Relaxed structures: Zn0.4375Cd0.5625Se/Zn0.4375Cd0.3125Mg0.25S0.125Se0.875 on InP(001)

Each layer is strained to the substrate's lattice, and an alloy is one quasirandom cell.

Bulk Zn0.4375Cd0.3125Mg0.25S0.125Se0.875, strained in its (001) plane (5 Cd, 4 Mg, 2 S, 14 Se and 7 Zn atoms), relaxed in r2SCAN+rVV10:
32
Lattice="8.3226 0 0 0 8.3226 0 0 0 11.5004" pbc="T T T"
Cd 8.317 4.168 0.632
Zn 0.004 8.298 0.626
Zn 4.167 0.031 0.689
Zn 4.181 4.111 0.689
Se 2.077 0.097 2.006
Se 6.258 8.316 1.999
Se 2.19 4.063 2.124
Se 6.142 4.159 2.135
Zn 2.121 2.038 3.529
Mg 6.191 2.028 3.512
Mg 6.187 6.283 3.548
Cd 2.147 6.29 3.574
Se 0.048 2.067 4.84
Se 4.111 1.995 5.019
Se 8.266 6.259 5.012
Se 4.233 6.323 5.199
Mg 4.163 4.105 6.504
Cd 8.303 4.096 6.504
Zn 4.233 0.06 6.554
Cd 8.265 0.072 6.553
Se 2.196 0.104 7.931
S 6.125 0.081 7.973
Se 2.118 4.06 8.024
Se 6.189 4.108 8.072
Zn 6.204 1.998 9.343
Zn 2.12 2.048 9.407
Cd 2.057 6.278 9.443
Mg 6.246 6.355 9.379
Se 8.31 1.954 10.657
Se 4.179 2.066 10.784
S 8.248 6.366 10.81
Se 4.211 6.238 10.935

A superlattice of the two layers (21 Cd, 6 Mg, 2 S, 46 Se and 21 Zn atoms), relaxed in r2SCAN:
96
Lattice="8.3226 0 0 0 8.3226 0 0 0 35.0592" pbc="T T T"
Zn 0.035 0.035 0.662
Cd 4.117 0.046 0.711
Zn 0.034 4.122 0.682
Cd 4.115 4.088 0.722
Se 6.359 0.026 2.072
Se 6.363 4.133 2.11
Se 1.955 0.097 2.192
Se 1.946 4.048 2.229
Zn 2.004 2.052 3.67
Cd 6.299 2.06 3.731
Cd 2.025 6.251 3.692
Cd 6.312 6.26 3.664
Se 4.024 2.072 5.069
Se 0.128 1.959 5.245
Se 4.175 6.236 5.203
Se 8.319 6.36 5.365
Cd 0.035 4.123 6.733
Zn 0.036 0.035 6.776
Cd 4.111 0.038 6.76
Cd 4.099 4.109 6.751
Se 6.354 0.12 8.177
Se 6.246 4.046 8.275
Se 1.955 8.321 8.308
Se 2.049 4.163 8.407
Zn 2.013 2.056 9.689
Zn 6.322 2.057 9.68
Zn 2.008 6.266 9.695
Cd 6.325 6.27 9.688
Se 4.167 2.054 10.887
Se 4.049 6.25 11.018
Se 0.004 2.075 11.148
Se 0.126 6.244 11.275
Cd 4.11 4.104 12.527
Zn 0.038 0.037 12.574
Cd 4.119 0.04 12.552
Zn 0.036 4.121 12.575
Se 6.334 4.17 13.95
Se 6.339 8.316 13.946
Se 1.984 0.125 14.078
Se 1.978 4.024 14.09
Cd 6.247 2.077 15.541
Cd 2.07 6.242 15.516
Zn 2.052 2.063 15.578
Cd 6.255 6.249 15.568
Se 0.09 1.994 17.035
Se 4.056 2.091 17.022
Se 4.14 6.231 17.146
Se 0.022 6.336 17.153
Zn 4.136 0.034 18.416
Zn 4.129 4.126 18.449
Zn 0.03 0.039 18.501
Cd 0.033 4.128 18.573
Se 6.217 0.022 19.764
Se 2.115 0.106 19.843
Se 6.09 4.164 19.914
Se 2.238 4.07 20.003
Mg 6.188 2.047 21.304
Mg 6.18 6.299 21.308
Zn 2.172 2.034 21.37
Cd 2.163 6.309 21.415
Se 0.053 2.069 22.621
Se 8.247 6.263 22.788
Se 4.148 2.004 22.851
Se 4.265 6.328 23.002
Cd 8.261 0.072 24.337
Mg 4.177 4.122 24.31
Cd 8.304 4.102 24.29
Zn 4.244 0.057 24.36
Se 2.198 0.104 25.712
S 6.127 0.074 25.766
Se 2.126 4.063 25.81
Se 6.193 4.116 25.866
Zn 6.188 1.996 27.12
Zn 2.134 2.046 27.196
Cd 2.083 6.283 27.233
Mg 6.239 6.356 27.168
Se 8.302 1.938 28.401
Se 4.186 2.059 28.589
S 8.246 6.383 28.554
Se 4.224 6.247 28.75
Cd 8.291 4.168 29.824
Zn 8.303 8.3 29.887
Zn 4.178 0.034 30.026
Zn 4.188 4.108 29.998
Se 6.291 0.004 31.328
Se 2.031 0.099 31.278
Se 2.129 4.045 31.335
Se 6.189 4.157 31.406
Zn 2.022 2.057 32.777
Mg 6.293 2.061 32.826
Cd 2.052 6.25 32.784
Mg 6.296 6.26 32.841
Se 4.084 2.064 34.099
Se 0.076 2.082 34.308
Se 4.207 6.231 34.265
Se 8.314 6.235 34.436
